Relaxed structures from a DFT study of N on O's site in a stack of monoclinic HfO2(001) between Ti3AlC(001) electrodes

They can include metastable forms and reference structures, such as a clean host or a free molecule. Learned potentials proposed many of the starting structures, and made any amorphous part.

A periodic cell (Al24C16Hf60NO119Ti56, net moment 0.4 μB), relaxed in r2SCAN:
276
Lattice="11.465 0 0 0.1213 11.555 0 -0.1703 -0.0264 27.0617" pbc="T T T"
Al 5.261 0.017 0.012
Al 11 0.012 0.046
Ti 5.617 3.096 0.005
Ti 2.583 6.05 0.04
Al 8.375 8.819 0.013
Al 8.283 3.075 0.23
Al 5.434 5.771 0.204
Al 2.536 8.79 0.178
Ti 1.065 1.555 1.827
Ti 6.87 10.194 1.831
Ti 3.897 1.556 1.86
Ti 1.109 4.396 1.887
Ti 9.714 7.295 1.933
C 2.456 0.097 1.96
C 8.201 0.084 2.021
Ti 6.745 1.499 2.017
Ti 9.664 1.519 2.05
Ti 3.922 4.386 2.029
Ti 6.898 7.34 1.98
C 5.425 8.74 1.984
C 11.163 8.749 2.018
Ti 4.036 10.218 2.01
Ti 9.716 10.175 1.973
C 5.369 2.975 2.095
C 11.103 2.972 2.051
Ti 9.734 4.461 2.133
C 2.532 5.857 2.109
C 8.276 5.862 2.072
Ti 1.064 7.252 2.052
Ti 3.998 7.281 2.123
Ti 1.126 10.209 2.071
Ti 6.824 4.429 2.229
Ti 8.123 -0.002 4.096
Al 5.329 0.075 4.109
Al 11.069 0.101 4.086
Ti 2.515 0.19 4.068
Al 2.501 2.961 4.132
Ti 11.223 3.011 4.149
Al 2.567 8.732 4.109
Al 8.293 8.739 4.117
Ti 11.081 8.667 4.115
Ti 5.525 8.812 4.091
Ti 5.274 2.885 4.179
Al 8.249 2.948 4.161
Ti 2.454 5.74 4.185
Al 5.396 5.859 4.175
Ti 8.329 5.948 4.208
Al 11.136 5.851 4.177
Ti 1.131 10.188 6.045
Ti 9.666 1.497 6.141
C 2.468 0.072 6.169
C 8.205 0.065 6.178
C 11.098 2.958 6.248
Ti 6.831 4.389 6.197
Ti 3.98 7.291 6.163
C 5.429 8.734 6.168
C 11.154 8.733 6.221
Ti 4.058 10.231 6.189
Ti 9.719 10.155 6.166
Ti 6.722 1.436 6.271
Ti 1.095 1.555 6.292
C 5.382 2.947 6.284
Ti 3.915 4.367 6.29
Ti 9.734 4.449 6.27
C 2.533 5.851 6.295
Ti 1.054 7.241 6.292
Ti 6.882 7.316 6.297
Ti 6.892 10.154 6.336
Ti 3.9 1.521 6.371
C 8.261 5.853 6.372
Ti 9.688 7.317 6.422
Ti 1.108 4.38 6.474
Al 2.561 8.838 8.021
Al 11.043 0.001 8.087
Al 8.258 2.868 8.06
Al 5.389 5.81 8.137
Al 5.304 0.019 8.263
Ti 8.283 0.127 8.282
Al 11.088 5.827 8.271
Ti 5.366 8.576 8.253
Ti 11.304 8.918 8.346
Ti 2.409 11.508 8.291
Ti 11.097 2.721 8.382
Al 2.61 2.996 8.358
Ti 5.325 3.118 8.376
Ti 2.643 6.098 8.445
Al 8.39 8.915 8.393
Ti 8.232 5.446 8.533
O 3.662 3.054 9.952
O 10.419 5.836 9.993
O 2.534 0.595 10.076
O 8.06 0.958 10.122
O 5.744 8.256 10.104
O 5.316 11.438 10.13
O 0.267 2.369 10.31
O 11.3 8.594 10.27
O 2.576 6.662 10.443
O 7.611 4.861 10.498
Hf 6.419 6.463 10.895
Hf 1.85 8.482 10.876
Hf 10.988 4.108 10.993
Hf 7.765 2.871 11.099
Hf 8.83 10.971 11.11
Hf 4.128 1.351 11.192
Hf 3.242 4.851 11.189
Hf 0.84 0.656 11.257
Hf 10.171 7.355 11.369
Hf 5.453 9.821 11.363
O 5.846 2.487 11.516
O 8.151 7.265 11.623
O 10.402 0.112 11.744
O 1.274 4.644 11.735
O 3.518 9.327 11.669
O 9.609 3.114 12.14
O 5.104 5.379 12.063
O 7.368 10.029 12.213
O 0.593 7.609 12.401
O 1.268 10.179 12.437
O 2.581 0.83 12.47
O 8.1 0.93 12.631
O 3.578 3.151 12.591
O 10.438 5.589 12.596
O 5.87 7.867 12.638
O 9.741 8.772 12.895
N 5.028 11.215 12.867
O 0.422 1.762 13.029
O 7.396 3.918 13.024
O 2.895 6.078 13.121
Hf 9.947 1.267 13.531
Hf 5.436 3.584 13.458
Hf 7.743 8.229 13.493
Hf 3.14 10.51 13.469
Hf 0.907 5.856 13.561
Hf 6.684 0.004 13.869
Hf 9.085 4.582 13.889
Hf 4.54 6.89 13.912
Hf 0.044 9.216 13.885
Hf 2.205 2.263 13.993
O 5.907 1.846 14.34
O 8.247 6.426 14.283
O 3.64 8.693 14.304
O 10.602 11.035 14.328
O 1.306 4.051 14.366
O 10.001 2.93 14.847
O 5.464 5.201 14.826
O 7.777 9.86 14.841
O 0.935 7.504 14.934
O 3.095 0.563 14.975
O 8.516 0.845 15.2
O 3.895 3.145 15.192
O 10.827 5.462 15.19
O 6.284 7.771 15.199
O 1.666 10.063 15.167
O 8.049 4.282 15.707
O 10.354 8.845 15.652
O 5.837 11.216 15.729
O 1.115 1.93 15.78
O 3.565 6.604 15.798
Hf 4.78 1.462 16.136
Hf 0.222 3.773 16.147
Hf 7.15 6.092 16.129
Hf 2.589 8.386 16.144
Hf 9.481 10.695 16.102
Hf 8.528 2.468 16.525
Hf 3.974 4.763 16.549
Hf 10.891 7.091 16.543
Hf 6.321 9.408 16.535
Hf 1.64 0.126 16.574
O 6.532 2.148 16.938
O 1.969 4.494 16.92
O 4.321 9.118 16.923
O 8.884 6.735 16.965
O 11.217 11.33 16.953
O 10.407 2.732 17.478
O 5.873 5.056 17.504
O 1.317 7.353 17.536
O 8.214 9.667 17.501
O 3.539 0.421 17.555
O 8.825 0.579 17.781
O 4.257 2.881 17.783
O 11.173 5.205 17.811
O 6.617 7.515 17.808
O 2.062 9.811 17.832
O 8.158 3.536 18.35
O 1.264 1.134 18.406
O 3.621 5.724 18.441
O 10.514 8.15 18.355
O 5.953 10.4 18.393
Hf 10.716 0.845 18.738
Hf 6.16 3.172 18.737
Hf 1.609 5.47 18.769
Hf 8.508 7.804 18.772
Hf 3.959 10.097 18.782
Hf 3.008 1.834 19.181
Hf 9.881 4.2 19.159
Hf 5.356 6.493 19.189
Hf 0.781 8.777 19.197
Hf 7.694 11.109 19.168
O 2.007 3.603 19.512
O 6.654 1.371 19.557
O 4.367 8.263 19.553
O 11.367 10.608 19.62
O 9.061 6.055 19.679
O 10.767 2.519 20.042
O 1.676 7.102 20.139
O 8.583 9.43 20.148
O 3.902 0.157 20.154
O 6.278 4.799 20.165
O 9.261 0.422 20.369
O 4.694 2.755 20.353
O 7.026 7.373 20.417
O 0.142 5.045 20.453
O 2.466 9.659 20.539
O 8.788 3.863 20.952
O 11.146 8.427 21.008
O 6.638 10.812 21.001
O 1.963 1.496 21.076
O 4.365 6.191 21.062
Hf 5.536 1.025 21.338
Hf 1 3.319 21.339
Hf 7.922 5.673 21.434
Hf 3.403 7.959 21.436
Hf 10.295 10.3 21.396
Hf 9.238 2.059 21.716
Hf 4.855 4.341 21.794
Hf 0.234 6.656 21.819
Hf 7.105 9.011 21.823
Hf 2.471 11.242 21.915
O 2.803 3.962 22.114
O 7.284 1.639 22.238
O 5.095 8.745 22.215
O 0.516 10.907 22.377
O 11.13 2.291 22.514
O 9.733 5.973 22.503
O 2.103 6.868 22.674
O 4.243 0.04 22.786
O 6.682 4.649 22.833
O 9.066 9.231 22.759
O 9.561 0.235 22.941
O 5.032 2.466 22.898
O 7.426 7.205 22.971
O 0.539 4.732 23.137
O 2.846 9.344 23.293
O 8.857 3.153 23.579
O 11.322 7.775 23.615
O 4.432 5.32 23.671
O 6.782 10.087 23.674
O 1.938 0.72 23.866
Hf 2.483 4.878 23.926
Hf -0.068 0.849 23.964
Hf 9.309 7.384 24.045
Hf 6.974 2.543 24.087
Hf 4.803 9.789 24.109
Hf 3.773 1.585 24.322
Hf 10.31 4.297 24.288
Hf 6.14 6.177 24.424
Hf 8.651 10.674 24.372
Hf 1.618 8.143 24.493
O 5.334 7.982 24.873
O 7.627 0.816 24.965
O 2.653 3.207 25.024
O 8.179 5.969 25.013
O 11.131 2.596 25.059
O 2.244 6.395 25.18
O 5.356 2.353 25.313
O 10.575 11.228 25.305
O 9.036 8.855 25.415
O 4.283 11.447 25.415
Al 2.402 3.014 26.949
Ti 5.163 8.473 26.905
Ti 2.523 11.412 26.926
Ti 7.903 0.356 26.987
Ti 10.865 3.002 26.964
Ti 7.987 5.662 26.973
Al 10.886 5.794 26.961
Ti 11.028 8.695 26.981

A periodic cell (Al24C16Hf60NO119Ti56, net moment 0.5 μB), relaxed in r2SCAN:
276
Lattice="11.465 0 0 0.1213 11.555 0 -0.1703 -0.0264 27.0617" pbc="T T T"
Al 5.261 0.017 0.011
Al 10.999 0.011 0.045
Ti 5.616 3.095 0.004
Ti 2.583 6.051 0.039
Al 8.375 8.819 0.013
Al 8.281 3.075 0.23
Al 5.433 5.77 0.203
Al 2.535 8.79 0.177
Ti 1.064 1.554 1.826
Ti 6.87 10.194 1.83
Ti 3.896 1.556 1.859
Ti 1.108 4.396 1.886
Ti 9.712 7.295 1.932
C 2.455 0.097 1.959
C 8.2 0.084 2.02
Ti 6.743 1.498 2.016
Ti 9.663 1.519 2.049
Ti 3.921 4.386 2.028
Ti 6.897 7.34 1.98
C 5.424 8.741 1.984
C 11.163 8.748 2.018
Ti 4.035 10.219 2.01
Ti 9.716 10.176 1.973
C 5.368 2.975 2.093
C 11.103 2.972 2.05
Ti 9.734 4.461 2.132
C 2.531 5.856 2.108
C 8.275 5.862 2.072
Ti 1.063 7.251 2.05
Ti 3.997 7.281 2.123
Ti 1.126 10.208 2.071
Ti 6.823 4.429 2.228
Ti 8.122 -0.003 4.095
Al 5.328 0.075 4.107
Al 11.069 0.101 4.085
Ti 2.514 0.19 4.067
Al 2.5 2.961 4.131
Ti 11.222 3.011 4.147
Al 2.566 8.732 4.109
Al 8.292 8.738 4.116
Ti 11.08 8.665 4.115
Ti 5.524 8.811 4.09
Ti 5.272 2.884 4.177
Al 8.248 2.948 4.16
Ti 2.452 5.74 4.184
Al 5.395 5.859 4.174
Ti 8.328 5.948 4.207
Al 11.135 5.851 4.177
Ti 1.13 10.187 6.043
Ti 9.664 1.497 6.14
C 2.466 0.072 6.167
C 8.204 0.064 6.176
C 11.097 2.958 6.247
Ti 6.83 4.388 6.194
Ti 3.978 7.292 6.163
C 5.428 8.733 6.167
C 11.153 8.732 6.221
Ti 4.058 10.232 6.188
Ti 9.719 10.156 6.163
Ti 6.721 1.434 6.269
Ti 1.093 1.554 6.291
C 5.381 2.946 6.282
Ti 3.915 4.367 6.289
Ti 9.732 4.448 6.27
C 2.532 5.851 6.294
Ti 1.053 7.24 6.292
Ti 6.88 7.315 6.296
Ti 6.892 10.154 6.335
Ti 3.898 1.522 6.37
C 8.26 5.852 6.37
Ti 9.687 7.316 6.423
Ti 1.108 4.379 6.473
Al 2.56 8.838 8.02
Al 11.042 0 8.085
Al 8.255 2.866 8.059
Al 5.387 5.808 8.137
Al 5.303 0.02 8.262
Ti 8.283 0.126 8.279
Al 11.087 5.825 8.272
Ti 5.366 8.575 8.252
Ti 11.301 8.918 8.346
Ti 2.408 11.509 8.289
Ti 11.097 2.72 8.381
Al 2.609 2.996 8.357
Ti 5.326 3.115 8.372
Ti 2.639 6.099 8.445
Al 8.389 8.917 8.39
Ti 8.225 5.442 8.53
O 3.66 3.054 9.952
O 10.432 5.837 9.996
O 2.534 0.594 10.074
O 8.062 0.964 10.118
O 5.747 8.256 10.102
O 5.318 11.439 10.13
O 0.268 2.369 10.308
O 11.299 8.598 10.271
O 2.575 6.662 10.442
O 7.617 4.865 10.5
Hf 6.421 6.465 10.894
Hf 1.85 8.484 10.873
Hf 10.992 4.108 10.993
Hf 7.765 2.874 11.097
Hf 8.831 10.975 11.106
Hf 4.128 1.354 11.188
Hf 3.245 4.853 11.189
Hf 0.842 0.656 11.257
Hf 10.173 7.355 11.37
Hf 5.455 9.821 11.363
O 5.846 2.49 11.511
O 8.155 7.269 11.62
O 10.403 0.113 11.743
O 1.278 4.643 11.736
O 3.519 9.327 11.668
O 9.61 3.116 12.139
O 5.106 5.38 12.062
O 7.372 10.029 12.208
O 0.596 7.611 12.4
O 1.269 10.182 12.435
O 2.585 0.832 12.468
O 8.101 0.932 12.628
O 3.579 3.154 12.59
O 10.44 5.589 12.597
O 5.872 7.868 12.636
O 9.744 8.77 12.898
N 5.031 11.21 12.87
O 0.424 1.763 13.027
O 7.397 3.918 13.023
O 2.898 6.077 13.12
Hf 9.948 1.268 13.53
Hf 5.437 3.586 13.458
Hf 7.744 8.231 13.491
Hf 3.141 10.51 13.47
Hf 0.909 5.857 13.561
Hf 6.685 0.006 13.869
Hf 9.087 4.583 13.888
Hf 4.542 6.891 13.911
Hf 0.046 9.217 13.885
Hf 2.207 2.265 13.992
O 5.907 1.847 14.338
O 8.247 6.427 14.28
O 3.64 8.693 14.303
O 10.604 11.036 14.327
O 1.308 4.052 14.365
O 10.003 2.931 14.846
O 5.466 5.202 14.825
O 7.778 9.862 14.84
O 0.936 7.504 14.934
O 3.096 0.564 14.975
O 8.517 0.847 15.198
O 3.896 3.147 15.191
O 10.829 5.463 15.19
O 6.285 7.773 15.198
O 1.668 10.064 15.166
O 8.051 4.283 15.706
O 10.356 8.846 15.652
O 5.84 11.219 15.73
O 1.116 1.931 15.779
O 3.566 6.605 15.798
Hf 4.781 1.464 16.135
Hf 0.223 3.774 16.146
Hf 7.151 6.093 16.128
Hf 2.59 8.386 16.144
Hf 9.483 10.696 16.101
Hf 8.53 2.47 16.524
Hf 3.975 4.764 16.549
Hf 10.892 7.092 16.543
Hf 6.322 9.409 16.534
Hf 1.641 0.127 16.573
O 6.533 2.151 16.936
O 1.971 4.495 16.919
O 4.322 9.12 16.922
O 8.884 6.737 16.963
O 11.218 11.331 16.953
O 10.408 2.732 17.477
O 5.874 5.057 17.503
O 1.319 7.353 17.536
O 8.215 9.668 17.5
O 3.54 0.422 17.554
O 8.825 0.58 17.78
O 4.258 2.881 17.782
O 11.174 5.206 17.811
O 6.618 7.516 17.807
O 2.063 9.812 17.831
O 8.159 3.537 18.349
O 1.265 1.134 18.405
O 3.622 5.724 18.441
O 10.515 8.151 18.355
O 5.954 10.4 18.394
Hf 10.717 0.846 18.737
Hf 6.161 3.173 18.736
Hf 1.61 5.47 18.768
Hf 8.509 7.805 18.771
Hf 3.96 10.098 18.781
Hf 3.01 1.835 19.181
Hf 9.882 4.2 19.158
Hf 5.357 6.494 19.188
Hf 0.782 8.778 19.196
Hf 7.695 11.11 19.167
O 2.008 3.604 19.511
O 6.655 1.371 19.555
O 4.367 8.263 19.552
O 11.367 10.608 19.619
O 9.061 6.055 19.677
O 10.768 2.519 20.042
O 1.677 7.102 20.139
O 8.584 9.431 20.148
O 3.902 0.157 20.154
O 6.279 4.8 20.165
O 9.262 0.422 20.369
O 4.695 2.756 20.353
O 7.027 7.374 20.416
O 0.143 5.046 20.453
O 2.467 9.66 20.538
O 8.788 3.864 20.952
O 11.147 8.427 21.007
O 6.639 10.813 21.001
O 1.963 1.497 21.076
O 4.367 6.192 21.062
Hf 5.538 1.025 21.337
Hf 1.001 3.32 21.338
Hf 7.923 5.673 21.433
Hf 3.404 7.96 21.435
Hf 10.296 10.301 21.395
Hf 9.239 2.059 21.716
Hf 4.856 4.341 21.793
Hf 0.234 6.656 21.818
Hf 7.107 9.012 21.822
Hf 2.473 11.242 21.914
O 2.804 3.963 22.112
O 7.285 1.639 22.237
O 5.096 8.746 22.213
O 0.517 10.908 22.375
O 11.13 2.293 22.515
O 9.734 5.974 22.502
O 2.105 6.869 22.674
O 4.244 0.041 22.786
O 6.683 4.65 22.833
O 9.067 9.231 22.758
O 9.562 0.235 22.94
O 5.032 2.467 22.898
O 7.426 7.205 22.97
O 0.541 4.733 23.136
O 2.846 9.343 23.292
O 8.857 3.153 23.579
O 11.323 7.775 23.614
O 4.432 5.32 23.67
O 6.783 10.087 23.674
O 1.938 0.718 23.866
Hf 2.485 4.877 23.925
Hf -0.067 0.848 23.962
Hf 9.309 7.384 24.044
Hf 6.974 2.543 24.086
Hf 4.804 9.789 24.107
Hf 3.773 1.584 24.322
Hf 10.313 4.294 24.284
Hf 6.14 6.178 24.422
Hf 8.652 10.674 24.372
Hf 1.618 8.142 24.491
O 5.334 7.982 24.872
O 7.629 0.816 24.964
O 2.654 3.207 25.023
O 8.176 5.972 25.015
O 11.133 2.594 25.059
O 2.241 6.393 25.18
O 5.357 2.351 25.313
O 10.578 11.226 25.304
O 9.038 8.855 25.415
O 4.283 11.445 25.415
Al 2.401 3.014 26.948
Ti 5.163 8.473 26.906
Ti 2.523 11.411 26.925
Ti 7.902 0.356 26.986
Ti 10.865 3.003 26.964
Ti 7.985 5.662 26.974
Al 10.885 5.794 26.958
Ti 11.028 8.695 26.981

A periodic cell (Al24C16Hf60NO119Ti56), relaxed in HSE06:
276
Lattice="11.465 0 0 0.1213 11.555 0 -0.1703 -0.0264 27.0617" pbc="T T T"
Al 5.232 0.007 0.034
Ti 5.589 3.088 0.021
Ti 11.218 8.68 0.003
Al 8.373 8.825 0.029
Al 11.092 11.535 0.043
Ti 2.553 6.041 0.062
Al 5.421 5.763 0.218
Al 2.499 8.774 0.206
Al 8.26 3.084 0.255
Ti 1.031 1.541 1.821
Ti 6.847 10.191 1.836
Ti 3.873 1.551 1.856
Ti 1.09 4.381 1.894
C 2.431 0.098 1.979
C 8.177 0.07 2.023
Ti 6.735 1.502 2.017
Ti 3.895 4.379 2.019
Ti 6.862 7.333 1.972
Ti 9.689 7.289 1.96
C 5.398 8.746 2.007
Ti 4.01 10.217 2.022
Ti 9.7 10.178 1.99
Ti 9.641 1.504 2.061
C 5.346 2.971 2.099
C 11.078 2.963 2.068
Ti 9.713 4.454 2.139
C 2.509 5.848 2.115
C 8.252 5.858 2.08
Ti 1.044 7.242 2.075
Ti 3.978 7.27 2.12
C 11.137 8.742 2.056
Ti 1.114 10.197 2.09
Ti 6.797 4.429 2.232
Al 5.309 0.074 4.101
Al 11.05 0.097 4.087
Ti 2.495 0.192 4.067
Al 2.478 2.954 4.128
Al 2.544 8.72 4.109
Al 8.266 8.734 4.112
Ti 11.048 8.661 4.127
Ti 5.51 8.814 4.088
Ti 8.223 11.548 4.085
Ti 5.238 2.879 4.168
Al 8.226 2.94 4.151
Ti 11.213 2.999 4.153
Ti 2.425 5.717 4.173
Al 11.114 5.845 4.176
Al 5.365 5.858 4.165
Ti 8.313 5.951 4.202
Ti 1.111 10.178 6.031
Ti 9.65 1.488 6.127
Ti 3.949 7.294 6.149
C 5.401 8.731 6.148
C 2.443 0.072 6.155
C 8.185 0.059 6.156
Ti 6.7 1.428 6.245
C 11.072 2.964 6.236
Ti 6.802 4.383 6.16
C 11.128 8.72 6.214
Ti 4.041 10.233 6.171
Ti 9.699 10.15 6.151
Ti 1.062 1.551 6.298
C 5.362 2.937 6.259
Ti 3.893 4.359 6.277
Ti 9.702 4.444 6.256
C 2.514 5.833 6.261
C 8.228 5.852 6.345
Ti 1.04 7.232 6.288
Ti 6.853 7.317 6.273
Ti 6.863 10.156 6.311
Ti 3.88 1.518 6.364
Ti 9.665 7.303 6.435
Ti 1.082 4.378 6.481
Al 8.223 2.847 8.015
Al 2.539 8.843 7.988
Al 5.365 5.808 8.106
Al 11.152 11.533 8.065
Al 5.291 0.016 8.24
Ti 8.271 0.123 8.242
Ti 5.34 8.575 8.216
Ti 11.084 2.682 8.348
Al 2.589 2.979 8.326
Ti 5.273 3.129 8.344
Al 11.063 5.818 8.262
Ti 11.294 8.9 8.325
Ti 2.399 11.51 8.272
Ti 2.613 6.139 8.38
Al 8.368 8.932 8.355
Ti 8.173 5.402 8.485
O 3.685 3.06 9.919
O 2.538 0.604 10.046
O 10.512 5.84 10.014
O 8.088 1.024 10.073
O 5.71 8.249 10.066
O 5.324 11.437 10.114
O 11.302 8.588 10.249
O 0.261 2.358 10.278
O 2.561 6.637 10.394
O 7.632 4.885 10.475
Hf 1.859 8.472 10.846
Hf 6.439 6.483 10.862
Hf 11.02 4.099 10.982
Hf 7.773 2.916 11.076
Hf 8.819 11.03 11.076
Hf 0.849 0.647 11.232
Hf 4.146 1.352 11.165
Hf 3.273 4.862 11.168
Hf 5.467 9.813 11.342
Hf 10.197 7.347 11.365
O 5.862 2.492 11.51
O 8.171 7.282 11.596
O 10.407 0.106 11.733
O 1.31 4.624 11.726
O 3.527 9.318 11.653
O 5.127 5.386 12.036
O 9.617 3.126 12.124
O 7.391 10.037 12.189
O 2.596 0.834 12.443
O 0.617 7.61 12.384
O 1.283 10.179 12.429
O 8.115 0.929 12.613
O 3.601 3.157 12.573
O 10.472 5.579 12.595
O 5.893 7.872 12.614
N 5.043 11.209 12.842
O 9.766 8.728 12.92
O 0.435 1.76 13.005
O 7.412 3.927 13.006
O 2.923 6.084 13.085
Hf 5.456 3.583 13.443
Hf 3.154 10.51 13.449
Hf 9.964 1.266 13.517
Hf 0.938 5.855 13.544
Hf 7.767 8.233 13.477
Hf 6.694 0.006 13.856
Hf 9.105 4.586 13.884
Hf 4.561 6.898 13.898
Hf 0.061 9.217 13.882
Hf 2.22 2.267 13.974
O 5.921 1.846 14.332
O 8.258 6.425 14.272
O 3.658 8.697 14.298
O 10.615 11.034 14.321
O 1.33 4.056 14.364
O 10.013 2.929 14.837
O 5.473 5.205 14.811
O 7.787 9.862 14.829
O 0.946 7.504 14.922
O 3.103 0.569 14.958
O 8.536 0.845 15.19
O 3.914 3.143 15.183
O 10.849 5.458 15.187
O 6.303 7.77 15.188
O 1.689 10.061 15.159
O 8.063 4.281 15.695
O 10.382 8.852 15.656
O 5.845 11.213 15.709
O 1.128 1.93 15.757
O 3.57 6.599 15.771
Hf 4.795 1.46 16.125
Hf 0.239 3.77 16.139
Hf 7.166 6.09 16.119
Hf 2.604 8.383 16.133
Hf 9.498 10.695 16.095
Hf 8.539 2.467 16.522
Hf 3.985 4.764 16.542
Hf 10.902 7.09 16.54
Hf 6.331 9.408 16.529
Hf 1.65 0.13 16.565
O 6.545 2.144 16.94
O 1.984 4.488 16.923
O 4.335 9.109 16.927
O 8.896 6.737 16.964
O 11.231 11.338 16.95
O 3.545 0.427 17.546
O 10.416 2.737 17.474
O 5.882 5.06 17.496
O 1.325 7.359 17.53
O 8.221 9.672 17.496
O 8.843 0.578 17.78
O 4.276 2.882 17.78
O 11.193 5.202 17.812
O 6.636 7.514 17.804
O 2.08 9.811 17.828
O 8.171 3.538 18.343
O 1.277 1.144 18.391
O 3.634 5.74 18.422
O 10.526 8.147 18.351
O 5.963 10.413 18.378
Hf 10.732 0.85 18.735
Hf 6.176 3.175 18.735
Hf 1.626 5.474 18.763
Hf 8.523 7.806 18.77
Hf 3.973 10.101 18.775
Hf 3.019 1.843 19.179
Hf 9.892 4.203 19.162
Hf 5.368 6.5 19.19
Hf 0.789 8.783 19.195
Hf 7.701 11.116 19.169
O 2.027 3.614 19.522
O 6.672 1.379 19.57
O 4.387 8.273 19.565
O 11.371 10.609 19.618
O 9.075 6.057 19.685
O 10.775 2.52 20.047
O 1.68 7.107 20.139
O 3.904 0.166 20.153
O 6.283 4.806 20.164
O 8.587 9.437 20.152
O 9.273 0.424 20.373
O 4.712 2.754 20.36
O 7.042 7.374 20.419
O 0.157 5.044 20.457
O 2.481 9.658 20.54
O 8.799 3.866 20.954
O 11.153 8.428 21.001
O 6.638 10.814 20.993
O 1.963 1.502 21.062
O 4.368 6.191 21.051
Hf 5.551 1.03 21.347
Hf 1.014 3.323 21.342
Hf 7.935 5.675 21.438
Hf 3.411 7.958 21.434
Hf 10.299 10.298 21.393
Hf 9.234 2.059 21.726
Hf 4.866 4.346 21.802
Hf 0.238 6.655 21.819
Hf 7.107 9.022 21.839
Hf 2.484 11.253 21.907
O 2.816 3.96 22.131
O 5.099 8.74 22.237
O 7.289 1.643 22.262
O 0.523 10.921 22.36
O 11.12 2.331 22.539
O 9.747 5.979 22.531
O 2.107 6.867 22.677
O 4.25 0.045 22.788
O 6.687 4.673 22.831
O 9.071 9.241 22.774
O 5.044 2.471 22.918
O 9.57 0.239 22.95
O 7.443 7.212 22.97
O 0.561 4.741 23.15
O 2.851 9.336 23.306
O 8.857 3.151 23.593
O 11.332 7.793 23.598
O 4.446 5.342 23.668
O 6.788 10.096 23.678
O 1.948 0.737 23.825
Hf -0.057 0.828 23.946
Hf 2.503 4.889 23.936
Hf 9.317 7.416 24.043
Hf 6.977 2.543 24.126
Hf 4.803 9.786 24.12
Hf 3.773 1.585 24.334
Hf 10.351 4.22 24.299
Hf 6.156 6.198 24.433
Hf 8.661 10.684 24.416
Hf 1.61 8.132 24.494
O 5.363 8.008 24.918
O 7.635 0.814 24.996
O 2.659 3.211 25.026
O 8.176 6.028 25.047
O 11.144 2.555 25.088
O 2.283 6.409 25.201
O 5.355 2.334 25.338
O 10.642 11.18 25.285
O 8.99 8.848 25.416
O 4.261 11.438 25.42
Ti 7.867 0.384 27.03
Al 2.38 3.009 26.962
Ti 10.839 2.995 26.987
Ti 7.967 5.665 26.992
Al 10.874 5.794 26.97
Ti 5.147 8.445 26.958
Ti 2.514 11.388 26.961
